Relaxed structures from a DFT study of an O vacancy near the interface of amorphous SiO2 on amorphous InGaZnO4 (model 2)

They can include metastable forms and reference structures, such as a clean host or a free molecule. Learned potentials proposed many of the starting structures, and made any amorphous part.

A periodic cell (Ga20In20O149Si35Zn20, charge +2), relaxed in r2SCAN:
244
Lattice="11 0 0 0 11 0 0 0 26.7144" pbc="T T T"
In 10.999 9.017 0.015
In 8.424 5.759 0.051
Zn 9.046 1.145 0.214
O 7.004 1.443 0.208
O 3.521 9.046 0.169
O 7.261 3.934 0.546
Zn 10.786 3.506 0.55
O 6.736 6.876 0.708
Zn 5.886 0.13 0.939
O 6.775 9.442 0.9
O 9.763 10.527 0.968
Ga 2.554 10.498 1.125
Zn 2.668 7.555 1.224
O 9.754 7.788 1.259
Zn 2.442 2.495 1.673
O 3.968 6.224 1.655
O 4.248 0.028 1.828
O 9.635 2.421 1.828
O 1.425 9.182 1.868
O 1.091 4.031 1.972
O 9.127 5.293 2.065
O 1.663 0.83 2.204
In 8.485 9.191 2.195
Zn 10.744 6.519 2.273
Zn 10.599 0.665 2.398
In 5.753 6.605 2.53
In 7.918 3.398 2.557
O 1.502 6.809 2.923
O 3.526 3.254 3.028
In 2.821 5.186 3.081
O 7.488 7.609 3.409
O 8.858 10.82 3.44
O 6.667 1.998 3.46
Ga 4.567 10.241 3.492
In 0.028 3.424 3.642
O 6.805 5.04 3.599
Ga 1.603 8.552 3.641
Ga 8.535 5.975 3.772
O 3.493 8.761 3.78
O 6.348 10.148 3.857
Zn 4.856 2.333 4.016
Zn 1.929 0.839 4.301
O 0.117 1.486 4.271
O 9.2 4.013 4.388
O 4.467 6.188 4.361
O 10.097 6.726 4.386
Ga 7.386 0.624 4.489
O 3.87 0.585 4.562
O 0.818 9.93 4.806
O 1.536 4.575 4.989
Zn 9.992 10.777 5.021
Zn 6.955 8.618 5.103
Ga 5.8 5.123 5.268
Ga 3.797 7.622 5.403
O 1.836 7.635 5.529
O 4.66 3.613 5.608
O 8.769 1.166 5.757
O 8.562 9.427 5.929
Ga 2.865 3.684 5.999
In 0.269 6.108 5.987
O 5.046 8.945 6.008
O 6.648 6.726 6.093
O 2.317 1.881 6.152
O 6.25 0.954 6.254
In 9.019 3.194 6.361
O 7.088 4.219 6.361
Ga 1.291 9.177 6.456
In 4.423 10.975 6.542
O 3.972 6.583 7.004
O 9.551 5.3 7.073
Zn 6.124 2.739 7.244
Ga 7.752 5.799 7.283
O 2.638 10.012 7.296
Zn 7.852 0.483 7.419
Ga 1.181 2.051 7.528
O 10.768 3.088 7.539
Zn 5.547 7.668 7.529
O 10.932 8.625 7.576
Ga 9.048 8.844 7.566
O 2.68 4.035 7.814
O 8.008 2.348 8.137
O 1.022 6.143 8.073
Ga 2.893 5.936 8.327
O 8.218 7.406 8.304
O 4.438 0.647 8.583
Zn 10.836 4.695 8.727
O 8.38 10.157 8.728
Zn 3.434 2.568 8.912
O 5.388 3.114 8.977
O 7.118 5.325 9.019
O 5.394 8.767 9.022
O 1.696 1.456 9.132
In 3.525 9.759 9.216
Ga 0.627 7.912 9.278
O 2.526 7.794 9.507
Ga 8.564 2.717 9.837
O 4.069 5.746 9.783
Ga 8.64 6.214 9.818
Ga 5.612 4.697 9.907
O 9.944 1.531 10.132
Zn 9.735 10.602 10.111
O 9.406 4.419 10.174
O 10.309 7.03 10.179
O 0.403 9.603 10.163
In 6.915 8.933 10.391
In 5.271 1.378 10.472
Ga 0.652 2.033 10.55
O 1.009 3.853 10.816
O 3.704 2.71 10.863
O 7.314 2.149 11.104
Ga 3.651 7.093 11.129
O 3.452 10.646 11.079
O 7.853 7.146 11.19
O 6.035 10.642 11.326
O 8.634 9.745 11.541
Ga 2.698 3.952 11.679
O 5.906 4.784 11.716
O 5.279 7.896 11.827
In 1.536 10.168 11.796
Zn 10.547 4.706 11.932
O 0.89 1.157 12.124
O 2.97 5.714 12.25
In 9.634 7.985 12.266
O 2.683 8.295 12.258
In 7.523 0.38 12.544
Zn 6.906 3.423 12.662
In 6.668 6.429 12.801
O 10.768 6.352 12.819
In 4.344 9.66 12.796
Zn 1.444 7.096 13.213
O 0.291 9.078 13.339
O 2.546 3.451 13.438
O 6.126 1.899 13.486
O 8.053 4.776 13.515
O 10.306 3.513 13.599
O 8.996 0.756 13.819
O 8.142 7.614 13.83
O 2.433 10.494 13.822
In 0.902 2.152 13.929
O 5.637 10.532 14.148
In 3.425 5.099 14.301
O 5.241 6.255 14.399
Si 1.12 9.879 14.526
Si 9.14 4.142 14.577
Si 5.579 1.042 14.767
O 0.155 0.111 15.002
Si 9.508 0.025 15.139
O 2.141 6.549 15.088
O 4.11 1.539 15.232
O 8.935 9.541 15.313
O 8.264 3.061 15.408
Si 8.149 8.144 15.365
O 4.005 8.272 15.607
O 9.821 5.06 15.742
Si 5.275 7.263 15.711
O 1.614 2.515 15.759
O 6.579 8.173 15.792
O 1.418 8.954 15.802
O 6.574 1.196 16.045
Si 2.507 7.801 16.083
Si 3.14 2.429 16.161
O 3.865 3.997 16.163
O 9.168 0.834 16.481
Si 7.963 1.905 16.494
O 8.865 7.285 16.506
O 5.063 6.241 16.946
Si 9.38 5.875 17.084
Si 4.632 4.766 17.442
O 3.161 1.951 17.685
O 2.558 7.529 17.653
O 5.903 3.916 17.865
O 8.204 5.116 17.893
O 7.971 2.47 17.998
O 10.547 6.183 18.158
O 0.741 0.781 18.417
Si 7.388 3.874 18.52
O 3.613 4.851 18.661
Si 2.008 1.771 18.803
Si 2.567 7.924 19.228
O 1.384 3.189 19.261
O 9.856 9.778 19.26
O 2.981 9.46 19.487
Si 10.843 0.054 19.573
Si 10.839 6.55 19.721
O 1.114 7.533 19.789
O 2.879 1.088 19.988
O 3.636 7.045 20.043
O 7.367 3.896 20.127
Si 3.775 5.452 20.169
O 9.909 1.137 20.362
O 9.665 7.425 20.436
O 0.102 5.146 20.507
Si 2.542 10.613 20.549
Si 9.27 8.989 20.6
O 0.944 10.517 20.648
Si 1.238 3.991 20.659
O 5.233 5.22 20.748
O 2.63 4.737 21.045
O 7.676 9.056 20.957
Si 6.49 4.453 21.372
Si 9.379 0.586 21.801
O 0.969 2.861 21.789
O 9.798 9.972 21.842
O 7.756 0.545 21.908
O 3.166 10.496 22.009
O 7.338 5.489 22.246
Si 7.22 10.017 22.213
O 5.905 3.24 22.267
O 5.628 9.88 22.323
O 10.036 1.496 22.963
Si 4.387 10.616 23.03
Si 0.459 2.246 23.179
O 4.87 1.107 23.411
O 9.622 4.971 23.391
O 8.837 7.396 23.365
Si 8.267 5.877 23.501
Si 5.327 2.628 23.619
O 7.816 9.72 23.706
O 1.391 1.2 24.031
O 3.982 3.383 24.195
O 0.48 3.46 24.242
O 0.945 6.001 24.278
Si 8.87 8.674 24.355
O 3.882 9.93 24.402
Si 10.786 4.882 24.475
O 6.473 2.794 24.776
O 3.203 7.352 24.826
O 10.305 9.197 24.813
O 7.561 5.627 24.908
Si 2.05 6.365 25.396
Si 3.991 8.663 25.378
O 5.568 8.305 25.45
Si 1.224 1.246 25.649
Si 3.478 3.525 25.716
O 8.172 8.19 25.779
O 2.745 4.949 25.934
O 10.254 4.905 26.037
O 10.806 1.81 26.208
O 2.405 2.341 26.259
O 1.54 10.794 26.293
Si 6.376 2.894 26.387
Si 6.743 8.226 26.515
O 1.294 7.14 26.61
O 4.768 3.175 26.695

A periodic cell (Ga20In20O149Si35Zn20, charge -2), relaxed in r2SCAN:
244
Lattice="11 0 0 0 11 0 0 0 26.7144" pbc="T T T"
In 8.405 5.846 0.12
In 0.015 9.008 0.059
O 3.471 9.036 0.147
Zn 9.025 1.108 0.236
O 7.01 1.448 0.158
O 7.234 3.975 0.506
Zn 10.705 3.492 0.601
O 6.707 6.994 0.747
O 6.828 9.584 0.953
O 9.773 10.499 0.99
Ga 2.557 10.505 1.131
O 9.72 7.72 1.21
Zn 2.64 7.554 1.279
Zn 6.072 0.363 1.444
O 3.95 6.238 1.681
O 9.528 2.371 1.775
Zn 2.35 2.514 1.755
O 1.422 9.158 1.834
O 4.244 10.977 1.839
O 1.017 4.027 1.983
O 9.057 5.283 2.081
O 1.619 0.82 2.166
Zn 10.689 6.499 2.345
In 8.512 9.152 2.264
Zn 10.548 0.679 2.46
In 7.854 3.392 2.547
In 5.707 6.655 2.599
O 3.62 3.324 2.867
O 1.468 6.803 2.949
O 6.545 1.817 3.17
In 2.845 5.207 3.175
O 7.474 7.595 3.463
Ga 4.511 10.187 3.51
O 8.899 10.767 3.518
O 6.708 5.011 3.619
Ga 1.555 8.554 3.681
In 0.023 3.539 3.756
Ga 8.466 5.921 3.832
O 3.457 8.707 3.757
O 6.324 10.125 3.774
Zn 4.785 2.333 3.998
O 0.122 1.57 4.245
Zn 1.871 0.765 4.319
Ga 7.324 0.607 4.431
O 9.091 4.019 4.367
O 4.412 6.228 4.434
O 10.046 6.712 4.37
O 3.819 0.591 4.5
O 0.853 9.962 4.689
O 1.561 4.569 5.028
Zn 10.04 0.005 5.161
Zn 6.918 8.636 5.153
Ga 5.715 5.109 5.328
Ga 3.68 7.69 5.479
O 8.607 1.312 5.61
O 4.566 3.582 5.582
O 1.725 7.725 5.584
In 0.282 6.157 5.973
O 5.008 8.994 5.97
Ga 2.769 3.582 6.138
O 6.637 6.721 6.122
O 8.376 9.521 6.11
O 6.168 0.921 6.196
O 2.347 1.769 6.298
In 9.014 3.208 6.389
O 7.027 4.212 6.414
In 4.267 0.048 6.517
Ga 0.972 9.389 6.576
O 10.938 10.972 6.983
O 9.553 5.274 7.061
O 3.959 6.665 7.051
Zn 7.874 0.317 7.26
Zn 6.142 2.646 7.251
Ga 7.748 5.801 7.308
O 2.63 9.841 7.273
Ga 0.876 1.475 7.433
O 10.87 3.01 7.41
Zn 5.56 7.735 7.493
Ga 9.328 8.798 7.532
O 2.722 4.138 7.89
O 8.031 2.232 8.114
O 1 6.204 8.116
O 8.317 7.398 8.317
Ga 2.921 5.975 8.373
O 4.412 0.604 8.572
Zn 10.948 4.56 8.584
O 8.455 10.085 8.738
Zn 3.332 2.537 8.868
O 5.381 3.067 8.979
O 1.665 1.455 9.103
O 7.17 5.297 9.064
O 5.428 8.715 9.07
Ga 0.66 7.862 9.236
In 3.537 9.697 9.165
O 2.57 7.72 9.569
Ga 8.602 2.722 9.776
O 4.113 5.712 9.83
Ga 8.726 6.212 9.804
Ga 5.641 4.652 9.898
Zn 9.896 10.603 9.949
O 0.57 9.617 10.021
O 9.496 4.418 10.118
O 9.957 1.535 10.181
In 7.136 9 10.188
O 10.368 7.085 10.279
In 5.256 1.315 10.419
Ga 0.69 2.033 10.524
O 3.684 2.643 10.851
O 1.048 3.834 10.881
O 7.366 2.189 11.085
Ga 3.688 7.084 11.132
O 3.535 10.614 11.056
O 7.898 7.172 11.169
O 6.157 10.605 11.309
O 8.819 9.784 11.493
Ga 2.76 3.938 11.66
O 5.899 4.756 11.744
In 1.606 10.152 11.758
Zn 10.587 4.724 11.892
O 5.277 7.826 11.897
O 0.903 1.12 12.102
O 2.954 5.713 12.256
In 9.675 7.981 12.251
O 2.706 8.302 12.285
In 7.732 0.447 12.359
Zn 6.906 3.399 12.654
In 6.698 6.435 12.748
In 4.472 9.649 12.714
O 10.763 6.319 12.894
Zn 1.461 7.072 13.158
O 0.315 9.084 13.332
O 2.646 3.428 13.444
O 6.23 1.816 13.481
O 8.072 4.745 13.547
O 10.347 3.475 13.616
O 8.165 7.614 13.842
O 2.442 10.545 13.818
O 8.98 0.733 13.889
In 0.984 2.135 13.878
In 3.5 5.116 14.248
O 5.574 10.462 14.24
O 5.32 6.238 14.444
Si 1.153 9.886 14.501
Si 9.179 4.107 14.572
Si 5.637 0.988 14.748
O 0.178 0.086 15.042
O 2.184 6.522 15.089
O 4.194 1.579 15.228
Si 9.54 10.998 15.172
Si 8.18 8.126 15.37
O 8.989 9.508 15.388
O 8.309 3.05 15.456
O 1.657 2.492 15.742
Si 5.326 7.254 15.734
O 4.05 8.248 15.661
O 9.867 5.018 15.759
O 6.625 8.17 15.85
O 1.467 8.948 15.78
O 6.609 1.156 16.06
Si 3.189 2.443 16.122
Si 2.536 7.781 16.057
O 3.894 4.016 16.17
O 9.2 0.805 16.528
Si 7.992 1.87 16.501
O 8.882 7.241 16.514
O 5.124 6.244 16.995
Si 9.411 5.838 17.077
Si 4.664 4.766 17.438
O 2.545 7.5 17.641
O 3.197 1.97 17.662
O 5.923 3.905 17.887
O 8.252 5.078 17.92
O 7.974 2.432 18.021
O 10.572 6.168 18.163
O 0.772 0.788 18.388
Si 7.41 3.846 18.529
O 3.644 4.844 18.665
Si 2.041 1.782 18.764
Si 2.579 7.916 19.199
O 9.887 9.775 19.238
O 1.412 3.19 19.254
O 2.997 9.456 19.444
Si 10.872 0.059 19.538
Si 10.862 6.547 19.716
O 1.134 7.535 19.794
O 2.91 1.087 19.948
O 3.648 7.049 20.031
O 7.381 3.89 20.141
Si 3.804 5.456 20.163
O 9.937 1.147 20.316
O 9.692 7.431 20.43
O 0.134 5.145 20.507
Si 2.573 10.613 20.509
Si 9.299 8.999 20.588
O 0.975 10.521 20.611
Si 1.267 3.985 20.659
O 5.262 5.247 20.749
O 7.707 9.062 20.946
O 2.659 4.736 21.039
Si 6.501 4.451 21.387
O 7.767 0.556 21.828
Si 9.392 0.608 21.757
O 0.993 2.851 21.776
O 9.832 10 21.805
O 3.218 10.487 21.952
O 5.876 3.233 22.24
Si 7.249 10.034 22.203
O 7.343 5.472 22.277
O 5.662 9.866 22.318
O 10.023 1.534 22.911
Si 4.406 10.599 23.022
Si 0.454 2.264 23.18
O 4.893 1.092 23.375
O 9.64 5.06 23.396
O 8.76 7.458 23.355
Si 8.261 5.918 23.537
Si 5.322 2.622 23.617
O 7.882 9.809 23.682
O 1.365 1.205 24.014
O 3.965 3.355 24.169
O 0.451 3.49 24.205
O 0.977 6 24.279
O 3.846 9.898 24.347
Si 8.863 8.712 24.387
Si 10.786 4.916 24.506
O 6.486 2.813 24.735
O 3.258 7.334 24.814
O 10.327 9.157 24.819
O 7.573 5.676 24.942
Si 2.09 6.365 25.402
Si 3.993 8.675 25.392
O 5.586 8.423 25.48
Si 1.208 1.25 25.654
Si 3.476 3.5 25.711
O 8.133 8.287 25.787
O 2.78 4.944 25.904
O 10.231 4.915 26.041
O 10.779 1.813 26.165
O 2.384 2.347 26.216
O 1.546 10.799 26.266
Si 6.393 2.893 26.365
O 4.779 3.148 26.64
O 1.319 7.135 26.59
Si 6.733 8.37 26.593

A periodic cell (Ga20In20O149Si35Zn20, charge -1, net moment 1 μB), relaxed in r2SCAN:
244
Lattice="11 0 0 0 11 0 0 0 26.7144" pbc="T T T"
In 8.408 5.799 0.106
In 10.998 9.008 0.062
Zn 9.034 1.126 0.248
O 6.996 1.434 0.159
O 3.494 9.039 0.151
O 7.249 3.945 0.52
Zn 10.724 3.491 0.604
O 6.707 6.923 0.742
O 6.805 9.502 0.92
O 9.756 10.508 0.992
Zn 5.942 0.217 1.134
Ga 2.539 10.5 1.129
O 9.718 7.749 1.244
Zn 2.645 7.553 1.268
O 3.953 6.241 1.688
O 9.544 2.382 1.794
Zn 2.361 2.514 1.75
O 1.423 9.154 1.834
O 4.227 10.998 1.83
O 1.028 4.037 1.991
O 9.069 5.291 2.086
O 1.618 0.822 2.172
Zn 10.697 6.522 2.348
In 8.495 9.179 2.265
Zn 10.552 0.678 2.472
In 7.871 3.406 2.571
In 5.712 6.657 2.603
O 3.589 3.322 2.911
O 1.475 6.81 2.961
In 2.844 5.217 3.18
O 6.575 1.931 3.302
O 7.471 7.615 3.459
Ga 4.543 10.221 3.509
O 8.919 10.782 3.524
O 6.727 5.038 3.634
In 0.028 3.534 3.746
Ga 1.579 8.567 3.676
Ga 8.473 5.944 3.828
O 3.482 8.736 3.754
O 6.35 10.149 3.774
Zn 4.804 2.367 4.024
Zn 1.889 0.78 4.317
O 0.136 1.578 4.265
Ga 7.343 0.638 4.425
O 9.121 4.037 4.382
O 4.42 6.243 4.431
O 10.05 6.728 4.378
O 3.837 0.61 4.505
O 0.876 9.975 4.683
O 1.541 4.58 5.038
Zn 6.931 8.659 5.153
Zn 10.048 10.998 5.174
Ga 5.721 5.127 5.336
Ga 3.699 7.71 5.475
O 8.623 1.306 5.633
O 4.557 3.619 5.602
O 1.738 7.737 5.585
In 0.279 6.18 5.981
O 5.029 9.006 5.97
Ga 2.76 3.6 6.147
O 6.646 6.728 6.125
O 8.401 9.522 6.109
O 6.177 0.93 6.225
O 2.358 1.784 6.306
In 9.021 3.209 6.392
O 7.036 4.217 6.41
In 4.284 0.062 6.523
Ga 1.007 9.403 6.561
O 3.966 6.679 7.046
O 10.958 10.96 6.988
O 9.562 5.275 7.058
Zn 7.874 0.324 7.272
Zn 6.154 2.659 7.26
Ga 7.758 5.802 7.306
O 2.659 9.849 7.27
Ga 0.882 1.477 7.434
O 10.875 3.011 7.411
Zn 5.572 7.741 7.493
Ga 9.322 8.806 7.548
O 2.713 4.158 7.899
O 8.036 2.246 8.122
O 0.997 6.213 8.105
O 8.321 7.395 8.312
Ga 2.923 5.999 8.37
O 4.415 0.609 8.583
Zn 10.96 4.561 8.586
O 8.442 10.087 8.745
Zn 3.328 2.554 8.873
O 5.374 3.08 8.977
O 1.67 1.463 9.104
O 7.176 5.295 9.058
O 5.431 8.719 9.067
Ga 0.649 7.876 9.229
In 3.546 9.701 9.171
O 2.563 7.729 9.559
Ga 8.604 2.726 9.785
O 4.123 5.734 9.82
Ga 8.726 6.214 9.805
Ga 5.642 4.665 9.894
O 0.553 9.627 10.023
Zn 9.875 10.609 9.969
O 9.5 4.421 10.114
O 9.96 1.54 10.181
In 7.119 9.003 10.21
O 10.366 7.089 10.275
In 5.261 1.332 10.417
Ga 0.692 2.032 10.526
O 3.689 2.649 10.853
O 1.052 3.837 10.871
O 7.357 2.19 11.082
Ga 3.691 7.084 11.136
O 3.525 10.608 11.058
O 7.891 7.173 11.164
O 6.142 10.622 11.296
O 8.794 9.783 11.501
Ga 2.756 3.934 11.668
O 5.904 4.764 11.733
In 1.595 10.151 11.755
Zn 10.591 4.725 11.891
O 5.28 7.844 11.892
O 0.914 1.126 12.104
O 2.969 5.707 12.256
In 9.669 7.982 12.253
O 2.699 8.292 12.274
In 7.697 0.443 12.382
Zn 6.909 3.408 12.653
In 6.694 6.44 12.749
In 4.442 9.648 12.733
O 10.764 6.322 12.885
Zn 1.461 7.069 13.163
O 0.313 9.085 13.319
O 2.632 3.428 13.446
O 6.213 1.831 13.472
O 8.074 4.756 13.527
O 10.344 3.487 13.604
O 8.163 7.612 13.833
O 2.452 10.521 13.809
O 8.995 0.747 13.861
In 0.965 2.138 13.884
O 5.593 10.474 14.213
In 3.486 5.109 14.261
O 5.308 6.23 14.43
Si 1.152 9.88 14.494
Si 9.175 4.119 14.562
Si 5.631 0.997 14.743
O 0.18 0.088 15.02
O 2.177 6.522 15.085
Si 9.54 0.007 15.152
O 4.183 1.568 15.223
O 8.299 3.055 15.43
Si 8.178 8.131 15.362
O 8.975 9.521 15.357
O 4.044 8.246 15.638
O 1.649 2.485 15.74
O 9.855 5.028 15.749
Si 5.319 7.248 15.723
O 6.619 8.162 15.832
O 1.459 8.943 15.772
O 6.611 1.163 16.046
Si 3.181 2.432 16.125
Si 2.533 7.782 16.056
O 3.886 4.007 16.164
O 9.204 0.817 16.503
Si 7.993 1.881 16.487
O 8.89 7.257 16.506
O 5.109 6.238 16.979
Si 9.403 5.848 17.073
Si 4.656 4.76 17.435
O 2.552 7.51 17.638
O 3.19 1.959 17.662
O 5.917 3.901 17.878
O 8.232 5.093 17.903
O 7.981 2.445 18.003
O 10.564 6.162 18.16
O 0.767 0.78 18.396
Si 7.405 3.852 18.519
O 3.635 4.84 18.659
Si 2.038 1.772 18.771
Si 2.579 7.913 19.202
O 9.886 9.769 19.247
O 1.41 3.182 19.256
Si 10.868 0.053 19.55
O 2.995 9.451 19.458
Si 10.859 6.539 19.715
O 1.132 7.526 19.787
O 2.909 1.08 19.954
O 3.648 7.042 20.028
O 7.379 3.886 20.13
Si 3.798 5.449 20.159
O 9.931 1.135 20.332
O 9.69 7.421 20.432
O 0.13 5.137 20.505
Si 2.57 10.609 20.521
Si 9.298 8.988 20.593
O 0.972 10.518 20.625
Si 1.264 3.979 20.659
O 5.257 5.234 20.741
O 7.705 9.052 20.95
O 2.655 4.731 21.038
Si 6.498 4.442 21.377
Si 9.395 0.592 21.775
O 0.992 2.847 21.78
O 9.829 9.982 21.819
O 7.772 0.541 21.862
O 3.208 10.488 21.969
O 5.879 3.227 22.242
Si 7.247 10.015 22.209
O 7.34 5.464 22.267
O 5.657 9.865 22.313
O 10.034 1.517 22.927
Si 4.408 10.598 23.024
Si 0.463 2.253 23.182
O 4.893 1.089 23.389
O 9.63 5.005 23.398
O 8.793 7.416 23.358
Si 8.263 5.885 23.529
Si 5.322 2.62 23.617
O 7.861 9.756 23.693
O 1.376 1.198 24.023
O 3.966 3.355 24.177
O 0.471 3.476 24.217
O 0.953 5.997 24.285
Si 8.866 8.675 24.382
O 3.873 9.898 24.364
Si 10.782 4.893 24.503
O 6.481 2.81 24.745
O 3.224 7.338 24.812
O 10.316 9.154 24.829
O 7.568 5.642 24.934
Si 2.067 6.361 25.405
Si 3.99 8.658 25.386
O 5.576 8.346 25.464
Si 1.21 1.247 25.657
Si 3.471 3.503 25.714
O 8.143 8.215 25.782
O 2.767 4.942 25.91
O 10.233 4.897 26.045
O 10.786 1.814 26.18
O 2.388 2.342 26.233
O 1.538 10.793 26.27
Si 6.384 2.891 26.37
O 1.307 7.13 26.603
Si 6.732 8.277 26.562
O 4.774 3.154 26.654

A periodic cell (Ga20In20O149Si35Zn20), relaxed in r2SCAN:
244
Lattice="11 0 0 0 11 0 0 0 26.7144" pbc="T T T"
In 8.392 5.78 0.089
In 10.991 9.025 0.07
O 6.991 1.438 0.179
O 3.504 9.051 0.161
Zn 9.033 1.15 0.257
O 7.248 3.939 0.534
Zn 10.733 3.508 0.601
O 6.702 6.904 0.749
O 6.796 9.481 0.917
Zn 5.903 0.175 1.039
O 9.746 10.532 1.003
Ga 2.537 10.51 1.131
Zn 2.648 7.565 1.261
O 9.723 7.792 1.284
Zn 2.371 2.525 1.735
O 3.95 6.25 1.696
O 4.226 0.021 1.827
O 9.562 2.41 1.822
O 1.427 9.166 1.84
O 1.033 4.057 1.999
O 9.069 5.311 2.084
O 1.623 0.837 2.184
Zn 10.701 6.545 2.343
In 8.482 9.208 2.271
Zn 10.56 0.684 2.476
In 7.874 3.423 2.58
In 5.711 6.66 2.604
O 3.559 3.325 2.946
O 1.475 6.821 2.971
In 2.833 5.228 3.179
O 6.587 1.983 3.361
O 7.461 7.631 3.462
Ga 4.554 10.245 3.504
O 8.921 10.8 3.535
O 6.736 5.056 3.641
In 0.015 3.529 3.722
Ga 1.592 8.582 3.673
Ga 8.475 5.967 3.819
O 3.495 8.755 3.755
O 6.358 10.169 3.778
Zn 4.804 2.387 4.039
Zn 1.898 0.798 4.317
O 0.14 1.59 4.277
Ga 7.348 0.657 4.438
O 9.135 4.052 4.387
O 4.422 6.254 4.426
O 10.048 6.738 4.385
O 3.846 0.622 4.512
O 0.891 9.988 4.68
O 1.514 4.59 5.04
Zn 10.052 0.006 5.18
Zn 6.932 8.676 5.155
Ga 5.719 5.141 5.34
Ga 3.706 7.723 5.472
O 8.63 1.315 5.65
O 4.542 3.647 5.608
O 1.742 7.745 5.587
In 0.271 6.199 5.988
O 5.036 9.016 5.973
Ga 2.744 3.617 6.146
O 6.645 6.735 6.124
O 8.402 9.536 6.111
O 6.181 0.944 6.237
O 2.355 1.801 6.303
In 9.024 3.22 6.396
O 7.038 4.224 6.403
In 4.295 0.066 6.528
Ga 1.023 9.415 6.551
O 9.565 5.28 7.049
O 3.968 6.686 7.038
O 10.964 10.959 6.988
Zn 7.878 0.339 7.287
Zn 6.162 2.672 7.265
Ga 7.762 5.808 7.3
O 2.671 9.858 7.267
Ga 0.881 1.484 7.432
O 10.877 3.019 7.411
Zn 5.575 7.745 7.493
Ga 9.308 8.821 7.557
O 2.701 4.176 7.897
O 8.035 2.26 8.127
O 0.99 6.223 8.095
O 8.325 7.395 8.303
Ga 2.921 6.019 8.366
O 4.418 0.616 8.585
Zn 10.975 4.56 8.601
O 8.428 10.091 8.754
Zn 3.321 2.572 8.871
O 5.365 3.094 8.969
O 7.176 5.299 9.047
O 1.674 1.472 9.097
O 5.427 8.725 9.061
Ga 0.643 7.885 9.233
In 3.546 9.71 9.175
O 2.556 7.737 9.548
Ga 8.601 2.728 9.795
O 4.127 5.752 9.809
Ga 8.722 6.217 9.804
Ga 5.642 4.677 9.888
O 0.533 9.633 10.023
Zn 9.85 10.613 9.995
O 9.497 4.424 10.109
O 9.963 1.545 10.17
In 7.097 9.005 10.23
O 10.359 7.09 10.269
In 5.263 1.353 10.413
Ga 0.694 2.033 10.524
O 3.689 2.658 10.847
O 1.05 3.844 10.852
O 7.347 2.188 11.079
Ga 3.692 7.084 11.139
O 3.51 10.605 11.057
O 7.882 7.174 11.157
O 6.122 10.639 11.278
O 8.765 9.781 11.511
Ga 2.749 3.934 11.671
O 5.912 4.772 11.719
In 1.581 10.152 11.751
Zn 10.59 4.722 11.894
O 5.281 7.863 11.883
O 0.918 1.134 12.101
O 2.979 5.703 12.254
In 9.659 7.982 12.257
O 2.692 8.286 12.264
In 7.649 0.432 12.415
Zn 6.914 3.418 12.651
In 4.411 9.648 12.749
In 6.688 6.444 12.751
O 10.764 6.326 12.874
Zn 1.459 7.068 13.17
O 0.307 9.088 13.305
O 2.616 3.428 13.441
O 6.188 1.856 13.466
O 8.076 4.766 13.512
O 10.341 3.497 13.595
O 8.997 0.753 13.84
O 8.157 7.612 13.825
O 2.452 10.507 13.8
In 0.949 2.138 13.89
O 5.614 10.493 14.177
In 3.472 5.099 14.273
O 5.294 6.227 14.415
Si 1.145 9.877 14.487
Si 9.171 4.13 14.558
Si 5.621 1.01 14.74
O 0.176 0.093 15
Si 9.532 0.012 15.137
O 2.168 6.522 15.081
O 4.165 1.553 15.224
O 8.965 9.527 15.333
O 8.293 3.059 15.412
Si 8.169 8.134 15.356
O 4.034 8.248 15.614
O 1.641 2.486 15.738
O 9.847 5.039 15.744
Si 5.307 7.247 15.71
O 6.606 8.163 15.81
O 1.445 8.939 15.762
O 6.607 1.173 16.033
Si 3.17 2.424 16.133
Si 2.526 7.784 16.053
O 3.881 3.998 16.159
O 9.199 0.824 16.485
Si 7.99 1.89 16.478
O 8.881 7.265 16.5
O 5.093 6.235 16.961
Si 9.394 5.856 17.073
Si 4.649 4.758 17.432
O 2.555 7.522 17.633
O 3.177 1.954 17.667
O 5.913 3.902 17.87
O 8.222 5.1 17.898
O 7.982 2.453 17.991
O 10.554 6.171 18.159
O 0.756 0.781 18.408
Si 7.4 3.856 18.515
O 3.628 4.842 18.655
Si 2.028 1.771 18.783
Si 2.577 7.919 19.202
O 1.403 3.183 19.262
O 9.874 9.774 19.261
O 2.991 9.456 19.464
Si 10.86 0.054 19.564
Si 10.854 6.545 19.716
O 1.128 7.529 19.78
O 2.901 1.082 19.966
O 3.647 7.044 20.022
O 7.372 3.882 20.126
Si 3.793 5.452 20.156
O 9.926 1.137 20.353
O 9.687 7.424 20.44
O 0.124 5.143 20.505
Si 2.563 10.608 20.53
Si 9.293 8.989 20.607
O 0.965 10.516 20.635
Si 1.258 3.986 20.661
O 5.252 5.231 20.736
O 2.651 4.736 21.038
O 7.7 9.051 20.968
Si 6.495 4.445 21.372
Si 9.395 0.591 21.795
O 0.988 2.86 21.792
O 9.824 9.979 21.838
O 7.772 0.54 21.896
O 3.197 10.486 21.982
Si 7.242 10.014 22.226
O 5.881 3.239 22.255
O 7.343 5.471 22.254
O 5.651 9.873 22.326
O 10.038 1.516 22.947
Si 4.401 10.606 23.029
Si 0.463 2.26 23.19
O 4.877 1.101 23.395
O 9.622 4.989 23.403
O 8.808 7.404 23.372
Si 8.258 5.877 23.522
Si 5.316 2.628 23.621
O 7.845 9.737 23.715
O 1.38 1.209 24.039
O 3.963 3.367 24.191
O 0.474 3.479 24.236
O 0.941 6.006 24.295
Si 8.865 8.665 24.39
O 3.878 9.912 24.381
Si 10.777 4.894 24.504
O 6.47 2.804 24.76
O 3.21 7.349 24.825
O 10.306 9.163 24.846
O 7.551 5.628 24.923
Si 2.054 6.37 25.413
Si 3.989 8.664 25.39
O 5.571 8.33 25.468
Si 1.207 1.259 25.666
Si 3.468 3.517 25.723
O 8.149 8.181 25.794
O 2.756 4.953 25.926
O 10.227 4.906 26.051
O 10.786 1.827 26.203
O 2.385 2.353 26.256
O 1.53 10.803 26.284
Si 6.374 2.892 26.38
O 1.296 7.138 26.618
Si 6.731 8.252 26.559
O 4.767 3.166 26.674
